Relaxed surfaces of Ba3HfTi2O9 (P-3m1)

Miller indices refer to the conventional cell with roughly a = 5.7 Å, c = 7.0 Å. A slab's termination, or an adsorbate's site, needn't be the most stable one. Unless it was free, the lattice is the bulk crystal's, which may come from another functional.

A (01-12) slab (9 Ba, 3 Hf, 27 O and 6 Ti atoms), relaxed in r2SCAN:
45
Lattice="5.7301 0 0 0 12.1595 0 0 0 24.4009" pbc="T T F"
O 2.799 1.852 7.593
O 2.804 6.554 8.52
Ba 5.664 6.668 8.469
Ti 2.801 0.432 8.567
O 1.307 11.534 8.724
O 4.299 11.536 8.724
Ba 2.799 3.974 9.193
O 5.666 4.112 9.353
Hf 5.666 10.185 9.399
O 1.344 8.675 9.67
O 4.261 8.674 9.671
Ti 2.798 7.44 10.08
O 2.802 1.279 10.249
Ba 5.666 1.38 10.298
O 1.325 6.059 10.756
O 4.281 6.056 10.757
Ti 5.664 4.732 11.064
O 5.668 10.805 11.207
Ba 2.801 10.658 11.437
O 1.335 3.39 11.683
O 4.273 3.389 11.685
Hf 2.801 2.021 12.2
O 2.804 8.101 12.2
Ba 5.666 8.101 12.2
O 1.335 0.653 12.718
O 4.273 0.654 12.716
Ba 2.801 5.544 12.964
O 5.668 5.396 13.194
Ti 5.664 11.47 13.337
O 1.325 10.142 13.645
O 4.281 10.146 13.644
Ba 5.666 2.662 14.103
O 2.802 2.763 14.152
Ti 2.798 8.761 14.321
O 1.344 7.527 14.731
O 4.261 7.527 14.73
Hf 5.666 6.016 15.002
O 5.666 12.089 15.048
Ba 2.799 0.069 15.208
O 1.307 4.668 15.677
O 4.299 4.666 15.677
Ti 2.801 3.61 15.834
Ba 5.664 9.534 15.932
O 2.804 9.648 15.881
O 2.799 2.19 16.808

A (01-12) slab with CO added as an adsorbate (18 Ba, 1 C, 6 Hf, 55 O and 12 Ti atoms), relaxed in r2SCAN with the first 48 atoms held:
92
Lattice="11.4602 0 0 0 12.1595 0 0 0 24.4009" pbc="T T F"
O 2.799 1.852 6.343
O 8.529 1.852 6.343
Ba 5.664 6.668 7.219
Ba 11.394 6.668 7.219
Ti 2.801 0.432 7.317
Ti 8.531 0.432 7.317
O 2.804 6.554 7.27
O 8.534 6.554 7.27
O 1.307 11.534 7.474
O 4.299 11.536 7.474
O 7.037 11.534 7.474
O 10.029 11.536 7.474
Ba 2.799 3.974 7.943
Ba 8.529 3.974 7.943
O 5.666 4.112 8.103
O 11.396 4.112 8.103
Hf 5.666 10.185 8.149
Hf 11.396 10.185 8.149
O 1.344 8.675 8.42
O 4.261 8.674 8.421
O 7.074 8.675 8.42
O 9.991 8.674 8.421
Ti 2.798 7.44 8.83
Ti 8.529 7.44 8.83
O 2.802 1.279 8.999
O 8.532 1.279 8.999
Ba 5.666 1.38 9.048
Ba 11.396 1.38 9.048
O 1.325 6.059 9.506
O 4.281 6.056 9.507
O 7.055 6.059 9.506
O 10.011 6.056 9.507
Ti 5.664 4.732 9.814
Ti 11.395 4.732 9.814
O 5.668 10.805 9.957
O 11.398 10.805 9.957
Ba 2.801 10.658 10.187
Ba 8.531 10.658 10.187
O 1.335 3.39 10.433
O 4.273 3.389 10.435
O 7.065 3.39 10.433
O 10.003 3.389 10.435
Hf 2.801 2.021 10.95
Hf 8.531 2.021 10.95
O 2.804 8.101 10.95
Ba 5.666 8.101 10.95
O 8.534 8.101 10.95
Ba 11.396 8.101 10.95
O 1.334 0.653 11.468
O 4.271 0.652 11.468
O 7.063 0.652 11.467
O 10 0.653 11.469
Ba 2.792 5.545 11.717
Ba 8.54 5.546 11.717
O 5.668 5.395 11.946
O 11.398 5.389 11.955
Ti 5.665 11.472 12.087
Ti 11.397 11.472 12.091
O 1.326 10.145 12.396
O 4.281 10.145 12.396
O 7.056 10.143 12.396
O 10.009 10.145 12.397
Ba 11.396 2.679 12.844
Ba 5.666 2.665 12.851
O 2.801 2.762 12.903
O 8.531 2.763 12.903
Ti 2.803 8.765 13.069
Ti 8.527 8.767 13.067
O 1.35 7.527 13.467
O 4.261 7.529 13.482
O 7.073 7.528 13.481
O 9.986 7.526 13.465
Hf 5.667 6.019 13.751
Hf 11.396 6.04 13.777
O 5.668 12.089 13.799
O 11.397 12.087 13.803
Ba 2.798 0.067 13.961
Ba 8.534 0.066 13.96
O 1.306 4.659 14.445
O 4.297 4.67 14.43
O 7.036 4.67 14.433
O 10.027 4.658 14.442
Ti 2.807 3.606 14.585
Ti 8.526 3.606 14.586
O 2.801 9.646 14.634
O 8.534 9.644 14.635
Ba 5.666 9.535 14.684
Ba 11.394 9.525 14.685
O 2.815 2.189 15.564
O 8.52 2.19 15.565
C 11.385 6.17 16.381
O 11.377 5.77 17.432

A (01-12) slab with CO added as an adsorbate (18 Ba, 1 C, 6 Hf, 55 O and 12 Ti atoms), relaxed in r2SCAN with the first 48 atoms held:
92
Lattice="11.4602 0 0 0 12.1595 0 0 0 24.4009" pbc="T T F"
O 2.799 1.852 6.343
O 8.529 1.852 6.343
Ba 5.664 6.668 7.219
Ba 11.394 6.668 7.219
Ti 2.801 0.432 7.317
Ti 8.531 0.432 7.317
O 2.804 6.554 7.27
O 8.534 6.554 7.27
O 1.307 11.534 7.474
O 4.299 11.536 7.474
O 7.037 11.534 7.474
O 10.029 11.536 7.474
Ba 2.799 3.974 7.943
Ba 8.529 3.974 7.943
O 5.666 4.112 8.103
O 11.396 4.112 8.103
Hf 5.666 10.185 8.149
Hf 11.396 10.185 8.149
O 1.344 8.675 8.42
O 4.261 8.674 8.421
O 7.074 8.675 8.42
O 9.991 8.674 8.421
Ti 2.798 7.44 8.83
Ti 8.529 7.44 8.83
O 2.802 1.279 8.999
O 8.532 1.279 8.999
Ba 5.666 1.38 9.048
Ba 11.396 1.38 9.048
O 1.325 6.059 9.506
O 4.281 6.056 9.507
O 7.055 6.059 9.506
O 10.011 6.056 9.507
Ti 5.664 4.732 9.814
Ti 11.395 4.732 9.814
O 5.668 10.805 9.957
O 11.398 10.805 9.957
Ba 2.801 10.658 10.187
Ba 8.531 10.658 10.187
O 1.335 3.39 10.433
O 4.273 3.389 10.435
O 7.065 3.39 10.433
O 10.003 3.389 10.435
Hf 2.801 2.021 10.95
Hf 8.531 2.021 10.95
O 2.804 8.101 10.95
Ba 5.666 8.101 10.95
O 8.534 8.101 10.95
Ba 11.396 8.101 10.95
O 10.001 0.65 11.469
O 1.333 0.653 11.469
O 4.27 0.651 11.468
O 7.063 0.654 11.469
Ba 2.803 5.541 11.716
Ba 8.53 5.542 11.718
O 11.397 5.395 11.946
O 5.666 5.39 11.954
Ti 5.667 11.468 12.091
Ti 11.393 11.471 12.089
O 1.33 10.143 12.399
O 4.278 10.142 12.394
O 7.057 10.145 12.393
O 10.015 10.142 12.394
Ba 5.667 2.663 12.855
Ba 11.397 2.663 12.858
O 2.809 2.768 12.901
O 8.534 2.764 12.901
Ti 2.802 8.766 13.053
Ti 8.53 8.761 13.07
O 4.244 7.514 13.448
O 1.344 7.526 13.478
O 7.07 7.528 13.48
O 9.988 7.525 13.479
Hf 5.665 6.02 13.76
Hf 11.398 6.018 13.752
O 5.665 12.089 13.8
O 11.397 12.085 13.801
Ba 2.804 0.062 13.961
Ba 8.528 0.068 13.962
O 1.307 4.665 14.426
O 7.034 4.664 14.425
O 10.027 4.668 14.429
O 4.292 4.68 14.453
Ti 2.801 3.609 14.586
Ti 8.532 3.611 14.585
O 2.814 9.627 14.639
O 8.537 9.646 14.631
Ba 5.67 9.523 14.704
Ba 11.393 9.529 14.685
O 2.794 2.185 15.556
O 8.531 2.189 15.556
C 3.743 7.418 16.299
O 2.728 7.025 16.587

A (01-12) slab with CO added as an adsorbate (18 Ba, 1 C, 6 Hf, 55 O and 12 Ti atoms), relaxed in r2SCAN with the first 48 atoms held:
92
Lattice="11.4602 0 0 0 12.1595 0 0 0 24.4009" pbc="T T F"
O 2.799 1.852 6.343
O 8.529 1.852 6.343
Ba 5.664 6.668 7.219
Ba 11.394 6.668 7.219
Ti 2.801 0.432 7.317
Ti 8.531 0.432 7.317
O 2.804 6.554 7.27
O 8.534 6.554 7.27
O 1.307 11.534 7.474
O 4.299 11.536 7.474
O 7.037 11.534 7.474
O 10.029 11.536 7.474
Ba 2.799 3.974 7.943
Ba 8.529 3.974 7.943
O 5.666 4.112 8.103
O 11.396 4.112 8.103
Hf 5.666 10.185 8.149
Hf 11.396 10.185 8.149
O 1.344 8.675 8.42
O 4.261 8.674 8.421
O 7.074 8.675 8.42
O 9.991 8.674 8.421
Ti 2.798 7.44 8.83
Ti 8.529 7.44 8.83
O 2.802 1.279 8.999
O 8.532 1.279 8.999
Ba 5.666 1.38 9.048
Ba 11.396 1.38 9.048
O 1.325 6.059 9.506
O 4.281 6.056 9.507
O 7.055 6.059 9.506
O 10.011 6.056 9.507
Ti 5.664 4.732 9.814
Ti 11.395 4.732 9.814
O 5.668 10.805 9.957
O 11.398 10.805 9.957
Ba 2.801 10.658 10.187
Ba 8.531 10.658 10.187
O 1.335 3.39 10.433
O 4.273 3.389 10.435
O 7.065 3.39 10.433
O 10.003 3.389 10.435
Hf 2.801 2.021 10.95
Hf 8.531 2.021 10.95
O 2.804 8.101 10.95
Ba 5.666 8.101 10.95
O 8.534 8.101 10.95
Ba 11.396 8.101 10.95
O 1.333 0.653 11.468
O 4.27 0.652 11.469
O 7.064 0.653 11.467
O 10.001 0.653 11.468
Ba 2.804 5.544 11.717
Ba 8.53 5.544 11.715
O 11.398 5.395 11.946
O 5.668 5.393 11.952
Ti 5.667 11.469 12.091
Ti 11.397 11.471 12.088
O 1.323 10.144 12.396
O 4.279 10.145 12.397
O 7.055 10.144 12.395
O 10.009 10.142 12.395
Ba 5.666 2.664 12.853
Ba 11.395 2.663 12.855
O 2.8 2.765 12.902
O 8.528 2.766 12.902
Ti 2.803 8.761 13.07
Ti 8.535 8.764 13.069
O 1.346 7.525 13.482
O 4.259 7.525 13.468
O 7.077 7.524 13.473
O 9.992 7.528 13.48
Hf 5.671 6.024 13.758
Hf 11.397 6.018 13.752
O 5.669 12.089 13.801
O 11.396 12.088 13.8
Ba 2.803 0.064 13.959
Ba 8.53 0.069 13.961
O 1.304 4.668 14.436
O 4.291 4.671 14.439
O 7.029 4.664 14.441
O 10.024 4.669 14.426
Ti 2.797 3.608 14.585
Ti 8.529 3.612 14.585
O 2.804 9.641 14.636
O 8.533 9.646 14.632
Ba 5.672 9.523 14.692
Ba 11.397 9.533 14.684
O 2.8 2.187 15.559
O 8.534 2.192 15.56
O 5.24 6.812 16.531
C 4.541 6.102 17.07

A (01-12) slab with CO added as an adsorbate (18 Ba, 1 C, 6 Hf, 55 O and 12 Ti atoms), relaxed in r2SCAN with the first 48 atoms held:
92
Lattice="11.4602 0 0 0 12.1595 0 0 0 24.4009" pbc="T T F"
O 2.799 1.852 6.343
O 8.529 1.852 6.343
Ba 5.664 6.668 7.219
Ba 11.394 6.668 7.219
Ti 2.801 0.432 7.317
Ti 8.531 0.432 7.317
O 2.804 6.554 7.27
O 8.534 6.554 7.27
O 1.307 11.534 7.474
O 4.299 11.536 7.474
O 7.037 11.534 7.474
O 10.029 11.536 7.474
Ba 2.799 3.974 7.943
Ba 8.529 3.974 7.943
O 5.666 4.112 8.103
O 11.396 4.112 8.103
Hf 5.666 10.185 8.149
Hf 11.396 10.185 8.149
O 1.344 8.675 8.42
O 4.261 8.674 8.421
O 7.074 8.675 8.42
O 9.991 8.674 8.421
Ti 2.798 7.44 8.83
Ti 8.529 7.44 8.83
O 2.802 1.279 8.999
O 8.532 1.279 8.999
Ba 5.666 1.38 9.048
Ba 11.396 1.38 9.048
O 1.325 6.059 9.506
O 4.281 6.056 9.507
O 7.055 6.059 9.506
O 10.011 6.056 9.507
Ti 5.664 4.732 9.814
Ti 11.395 4.732 9.814
O 5.668 10.805 9.957
O 11.398 10.805 9.957
Ba 2.801 10.658 10.187
Ba 8.531 10.658 10.187
O 1.335 3.39 10.433
O 4.273 3.389 10.435
O 7.065 3.39 10.433
O 10.003 3.389 10.435
Hf 2.801 2.021 10.95
Hf 8.531 2.021 10.95
O 2.804 8.101 10.95
Ba 5.666 8.101 10.95
O 8.534 8.101 10.95
Ba 11.396 8.101 10.95
O 4.265 0.647 11.465
O 1.337 0.652 11.466
O 7.058 0.651 11.471
O 10.003 0.651 11.47
Ba 2.801 5.473 11.718
Ba 8.532 5.543 11.723
O 5.667 5.393 11.94
O 11.399 5.398 11.938
Ti 5.675 11.455 12.096
Ti 11.388 11.453 12.099
O 1.353 10.127 12.384
O 4.253 10.116 12.375
O 7.054 10.146 12.378
O 10.011 10.145 12.379
Ba 5.67 2.653 12.863
Ba 11.393 2.652 12.863
O 2.805 2.77 12.896
O 8.532 2.764 12.896
Ti 2.81 8.689 12.868
Ti 8.527 8.76 13.077
O 1.379 7.516 13.4
O 4.224 7.508 13.395
O 7.061 7.53 13.477
O 9.996 7.527 13.474
Hf 5.662 6.016 13.748
Hf 11.404 6.021 13.745
O 5.65 12.072 13.798
O 11.406 12.076 13.8
Ba 2.797 0.085 13.955
Ba 8.53 0.065 13.973
O 1.309 4.664 14.4
O 4.3 4.66 14.409
O 7.037 4.669 14.401
O 10.034 4.666 14.401
Ti 2.802 3.612 14.589
Ti 8.534 3.616 14.578
O 8.533 9.647 14.626
O 2.823 9.625 14.653
Ba 5.648 9.517 14.778
Ba 11.387 9.514 14.778
O 2.796 2.177 15.536
O 8.531 2.19 15.541
C 3.008 9.069 16.003
O 1.946 8.87 16.573

A (01-12) slab (18 Ba, 6 Hf, 54 O and 12 Ti atoms), relaxed in r2SCAN with the first 48 atoms held:
90
Lattice="11.4602 0 0 0 12.1595 0 0 0 24.4009" pbc="T T F"
O 2.799 1.852 6.343
O 8.529 1.852 6.343
Ba 5.664 6.668 7.219
Ba 11.394 6.668 7.219
Ti 2.801 0.432 7.317
Ti 8.531 0.432 7.317
O 2.804 6.554 7.27
O 8.534 6.554 7.27
O 1.307 11.534 7.474
O 4.299 11.536 7.474
O 7.037 11.534 7.474
O 10.029 11.536 7.474
Ba 2.799 3.974 7.943
Ba 8.529 3.974 7.943
O 5.666 4.112 8.103
O 11.396 4.112 8.103
Hf 5.666 10.185 8.149
Hf 11.396 10.185 8.149
O 1.344 8.675 8.42
O 4.261 8.674 8.421
O 7.074 8.675 8.42
O 9.991 8.674 8.421
Ti 2.798 7.44 8.83
Ti 8.529 7.44 8.83
O 2.802 1.279 8.999
O 8.532 1.279 8.999
Ba 5.666 1.38 9.048
Ba 11.396 1.38 9.048
O 1.325 6.059 9.506
O 4.281 6.056 9.507
O 7.055 6.059 9.506
O 10.011 6.056 9.507
Ti 5.664 4.732 9.814
Ti 11.395 4.732 9.814
O 5.668 10.805 9.957
O 11.398 10.805 9.957
Ba 2.801 10.658 10.187
Ba 8.531 10.658 10.187
O 1.335 3.39 10.433
O 4.273 3.389 10.435
O 7.065 3.39 10.433
O 10.003 3.389 10.435
Hf 2.801 2.021 10.95
Hf 8.531 2.021 10.95
O 2.804 8.101 10.95
Ba 5.666 8.101 10.95
O 8.534 8.101 10.95
Ba 11.396 8.101 10.95
O 1.334 0.651 11.468
O 4.271 0.651 11.469
O 7.063 0.652 11.469
O 10 0.651 11.467
Ba 2.802 5.542 11.716
Ba 8.531 5.542 11.716
O 5.667 5.396 11.944
O 11.397 5.396 11.945
Ti 5.665 11.47 12.087
Ti 11.396 11.468 12.086
O 1.323 10.14 12.394
O 4.28 10.143 12.394
O 7.055 10.141 12.395
O 10.012 10.141 12.394
Ba 5.666 2.662 12.854
Ba 11.396 2.662 12.857
O 2.801 2.766 12.9
O 8.533 2.766 12.9
Ti 2.801 8.763 13.07
Ti 8.529 8.764 13.069
O 1.343 7.525 13.482
O 4.26 7.526 13.479
O 7.074 7.526 13.48
O 9.991 7.525 13.482
Hf 5.667 6.018 13.75
Hf 11.396 6.019 13.751
O 5.667 12.086 13.799
O 11.397 12.084 13.798
Ba 2.8 0.069 13.96
Ba 8.532 0.069 13.959
O 1.306 4.666 14.427
O 4.298 4.668 14.427
O 7.035 4.668 14.427
O 10.028 4.666 14.427
Ti 2.802 3.612 14.583
Ti 8.531 3.612 14.583
O 2.803 9.647 14.631
O 8.532 9.648 14.632
Ba 5.665 9.534 14.684
Ba 11.395 9.534 14.683
O 2.803 2.189 15.554
O 8.531 2.189 15.554

A (01-12) slab (18 Ba, 6 Hf, 54 O and 12 Ti atoms), relaxed in HSE06+D4 with the first 48 atoms held:
90
Lattice="11.4602 0 0 0 12.1595 0 0 0 24.4009" pbc="T T F"
O 2.799 1.852 6.343
O 8.529 1.852 6.343
Ba 5.664 6.668 7.219
Ba 11.394 6.668 7.219
Ti 2.801 0.432 7.317
Ti 8.531 0.432 7.317
O 2.804 6.554 7.27
O 8.534 6.554 7.27
O 1.307 11.534 7.474
O 4.299 11.536 7.474
O 7.037 11.534 7.474
O 10.029 11.536 7.474
Ba 2.799 3.974 7.943
Ba 8.529 3.974 7.943
O 5.666 4.112 8.103
O 11.396 4.112 8.103
Hf 5.666 10.185 8.149
Hf 11.396 10.185 8.149
O 1.344 8.675 8.42
O 4.261 8.674 8.421
O 7.074 8.675 8.42
O 9.991 8.674 8.421
Ti 2.798 7.44 8.83
Ti 8.529 7.44 8.83
O 2.802 1.279 8.999
O 8.532 1.279 8.999
Ba 5.666 1.38 9.048
Ba 11.396 1.38 9.048
O 1.325 6.059 9.506
O 4.281 6.056 9.507
O 7.055 6.059 9.506
O 10.011 6.056 9.507
Ti 5.664 4.732 9.814
Ti 11.395 4.732 9.814
O 5.668 10.805 9.957
O 11.398 10.805 9.957
Ba 2.801 10.658 10.187
Ba 8.531 10.658 10.187
O 1.335 3.39 10.433
O 4.273 3.389 10.435
O 7.065 3.39 10.433
O 10.003 3.389 10.435
Hf 2.801 2.021 10.95
Hf 8.531 2.021 10.95
O 2.804 8.101 10.95
Ba 5.666 8.101 10.95
O 8.534 8.101 10.95
Ba 11.396 8.101 10.95
O 1.332 0.65 11.45
O 7.062 0.65 11.45
O 4.272 0.65 11.452
O 10.002 0.65 11.452
Ba 2.801 5.541 11.681
Ba 8.531 5.541 11.681
O 5.667 5.394 11.911
O 11.397 5.394 11.911
Ti 5.667 11.463 12.057
Ti 11.397 11.463 12.057
O 1.32 10.14 12.359
O 4.287 10.143 12.358
O 7.05 10.14 12.359
O 10.017 10.143 12.358
Ba 5.666 2.658 12.812
Ba 11.396 2.658 12.812
O 2.801 2.754 12.885
O 8.531 2.754 12.885
Ti 2.8 8.747 13.032
Ti 8.531 8.747 13.032
O 1.344 7.523 13.442
O 4.262 7.524 13.44
O 7.074 7.523 13.442
O 9.992 7.524 13.44
Hf 5.666 6.009 13.716
Hf 11.396 6.009 13.716
O 5.67 12.068 13.756
O 11.4 12.068 13.756
Ba 2.802 0.056 13.921
Ba 8.532 0.056 13.921
O 1.31 4.658 14.38
O 4.294 4.658 14.378
O 7.04 4.658 14.38
O 10.024 4.658 14.378
Ti 2.802 3.607 14.551
Ti 8.532 3.607 14.551
Ba 5.665 9.525 14.618
Ba 11.395 9.525 14.618
O 2.805 9.636 14.57
O 8.535 9.636 14.57
O 2.803 2.198 15.515
O 8.533 2.198 15.515

A (01-12) slab with CO added as an adsorbate (18 Ba, 1 C, 6 Hf, 55 O and 12 Ti atoms), relaxed in HSE06+D4 with the first 48 atoms held:
92
Lattice="11.4602 0 0 0 12.1595 0 0 0 24.4009" pbc="T T F"
O 2.799 1.852 6.343
O 8.529 1.852 6.343
Ba 5.664 6.668 7.219
Ba 11.394 6.668 7.219
Ti 2.801 0.432 7.317
Ti 8.531 0.432 7.317
O 2.804 6.554 7.27
O 8.534 6.554 7.27
O 1.307 11.534 7.474
O 4.299 11.536 7.474
O 7.037 11.534 7.474
O 10.029 11.536 7.474
Ba 2.799 3.974 7.943
Ba 8.529 3.974 7.943
O 5.666 4.112 8.103
O 11.396 4.112 8.103
Hf 5.666 10.185 8.149
Hf 11.396 10.185 8.149
O 1.344 8.675 8.42
O 4.261 8.674 8.421
O 7.074 8.675 8.42
O 9.991 8.674 8.421
Ti 2.798 7.44 8.83
Ti 8.529 7.44 8.83
O 2.802 1.279 8.999
O 8.532 1.279 8.999
Ba 5.666 1.38 9.048
Ba 11.396 1.38 9.048
O 1.325 6.059 9.506
O 4.281 6.056 9.507
O 7.055 6.059 9.506
O 10.011 6.056 9.507
Ti 5.664 4.732 9.814
Ti 11.395 4.732 9.814
O 5.668 10.805 9.957
O 11.398 10.805 9.957
Ba 2.801 10.658 10.187
Ba 8.531 10.658 10.187
O 1.335 3.39 10.433
O 4.273 3.389 10.435
O 7.065 3.39 10.433
O 10.003 3.389 10.435
Hf 2.801 2.021 10.95
Hf 8.531 2.021 10.95
O 2.804 8.101 10.95
Ba 5.666 8.101 10.95
O 8.534 8.101 10.95
Ba 11.396 8.101 10.95
O 4.272 0.65 11.453
O 1.331 0.653 11.455
O 7.061 0.652 11.454
O 10.001 0.651 11.454
Ba 2.793 5.544 11.683
Ba 8.539 5.544 11.683
O 5.667 5.392 11.911
O 11.396 5.389 11.916
Ti 5.667 11.466 12.057
Ti 11.395 11.466 12.059
O 1.32 10.144 12.361
O 4.283 10.141 12.362
O 7.048 10.143 12.36
O 10.014 10.144 12.361
Ba 5.666 2.659 12.81
Ba 11.397 2.674 12.806
O 2.806 2.754 12.886
O 8.531 2.756 12.885
Ti 8.53 8.749 13.031
Ti 2.805 8.751 13.029
O 1.347 7.524 13.427
O 4.262 7.526 13.443
O 7.072 7.526 13.441
O 9.986 7.525 13.429
Hf 5.667 6.011 13.714
Hf 11.397 6.029 13.735
O 5.666 12.07 13.757
O 11.397 12.068 13.759
Ba 2.797 0.056 13.921
Ba 8.535 0.056 13.922
O 1.309 4.65 14.386
O 4.293 4.665 14.386
O 7.04 4.664 14.384
O 10.024 4.653 14.391
Ti 2.806 3.606 14.549
Ti 8.527 3.606 14.549
Ba 5.667 9.529 14.618
Ba 11.398 9.522 14.617
O 2.799 9.635 14.574
O 8.532 9.635 14.574
O 2.806 2.202 15.522
O 8.526 2.202 15.522
C 11.403 6.145 16.379
O 11.403 5.753 17.428

A (01-12) slab with CO added as an adsorbate (18 Ba, 1 C, 6 Hf, 55 O and 12 Ti atoms), relaxed in HSE06+D4 with the first 48 atoms held:
92
Lattice="11.4602 0 0 0 12.1595 0 0 0 24.4009" pbc="T T F"
O 2.799 1.852 6.343
O 8.529 1.852 6.343
Ba 5.664 6.668 7.219
Ba 11.394 6.668 7.219
Ti 2.801 0.432 7.317
Ti 8.531 0.432 7.317
O 2.804 6.554 7.27
O 8.534 6.554 7.27
O 1.307 11.534 7.474
O 4.299 11.536 7.474
O 7.037 11.534 7.474
O 10.029 11.536 7.474
Ba 2.799 3.974 7.943
Ba 8.529 3.974 7.943
O 5.666 4.112 8.103
O 11.396 4.112 8.103
Hf 5.666 10.185 8.149
Hf 11.396 10.185 8.149
O 1.344 8.675 8.42
O 4.261 8.674 8.421
O 7.074 8.675 8.42
O 9.991 8.674 8.421
Ti 2.798 7.44 8.83
Ti 8.529 7.44 8.83
O 2.802 1.279 8.999
O 8.532 1.279 8.999
Ba 5.666 1.38 9.048
Ba 11.396 1.38 9.048
O 1.325 6.059 9.506
O 4.281 6.056 9.507
O 7.055 6.059 9.506
O 10.011 6.056 9.507
Ti 5.664 4.732 9.814
Ti 11.395 4.732 9.814
O 5.668 10.805 9.957
O 11.398 10.805 9.957
Ba 2.801 10.658 10.187
Ba 8.531 10.658 10.187
O 1.335 3.39 10.433
O 4.273 3.389 10.435
O 7.065 3.39 10.433
O 10.003 3.389 10.435
Hf 2.801 2.021 10.95
Hf 8.531 2.021 10.95
O 2.804 8.101 10.95
Ba 5.666 8.101 10.95
O 8.534 8.101 10.95
Ba 11.396 8.101 10.95
O 4.271 0.65 11.454
O 10.003 0.65 11.454
O 1.332 0.652 11.456
O 7.061 0.653 11.455
Ba 2.803 5.542 11.685
Ba 8.531 5.542 11.684
O 5.668 5.388 11.918
O 11.397 5.393 11.911
Ti 5.667 11.461 12.061
Ti 11.395 11.465 12.058
O 1.323 10.141 12.361
O 4.283 10.141 12.36
O 7.051 10.143 12.359
O 10.018 10.141 12.359
Ba 5.667 2.659 12.813
Ba 11.397 2.659 12.816
O 2.809 2.761 12.884
O 8.534 2.758 12.884
Ti 8.532 8.749 13.033
Ti 2.803 8.751 13.017
O 1.344 7.523 13.44
O 4.25 7.515 13.408
O 7.07 7.526 13.443
O 9.991 7.524 13.442
Hf 5.668 6.013 13.722
Hf 11.398 6.01 13.715
O 5.666 12.068 13.758
O 11.397 12.067 13.758
Ba 2.806 0.052 13.923
Ba 8.53 0.058 13.924
O 1.31 4.658 14.377
O 4.287 4.676 14.4
O 7.037 4.657 14.378
O 10.024 4.662 14.381
Ti 8.532 3.61 14.55
Ti 2.802 3.609 14.551
Ba 5.672 9.516 14.635
Ba 11.399 9.524 14.619
O 2.808 9.621 14.575
O 8.536 9.637 14.571
O 2.8 2.199 15.514
O 8.532 2.201 15.514
C 3.777 7.33 16.287
O 2.756 6.977 16.587
